Relaxed structures from a DFT study of the gas-phase ligand exchange ScCl3 + Al(CH3)3 → Sc(CH3)Cl2 + Al(CH3)2Cl

They can include metastable forms and fragments. Learned potentials proposed many of the starting structures.

An intermediate (1 Al, 3 C, 3 Cl, 9 H and 1 Sc atoms, singlet), relaxed in ωB97X-D3(BJ):
17
pbc="F F F"
Sc -1.977 0.596 1.19
Cl -2.158 1.339 3.337
Cl -0.866 2.148 -0.259
Cl -3.833 -0.314 0.237
Al 0.477 0.233 -0.478
C -0.301 -0.908 1.097
H 0.526 -1.613 0.906
H -1.199 -1.56 1.012
H -0.163 -0.623 2.16
C -0.086 -0.587 -2.15
H 0.18 0.035 -3.021
H -1.178 -0.739 -2.179
H 0.386 -1.574 -2.303
C 2.266 0.802 0.034
H 2.976 -0.044 0.049
H 2.28 1.261 1.037
H 2.671 1.548 -0.671

The reactants' complex (1 Al, 3 C, 3 Cl, 9 H and 1 Sc atoms, singlet), relaxed in ωB97X-D3(BJ):
17
pbc="F F F"
Sc -1.42 0.745 2.841
Cl -0.697 -1.004 4.131
Cl -3.615 0.704 2.187
Cl -0.497 2.801 3.252
Al 0.505 -0.261 -1.01
C 2.422 -0.553 -1
H 2.957 0.354 -0.669
H 2.695 -1.348 -0.284
H 2.823 -0.838 -1.986
C -0.678 -0.381 -2.544
H -1.741 -0.251 -2.286
H -0.569 -1.355 -3.052
H -0.42 0.387 -3.295
C -0.335 0.201 0.735
H -1.001 -0.654 0.958
H 0.476 0.323 1.474
H -0.905 1.13 0.548
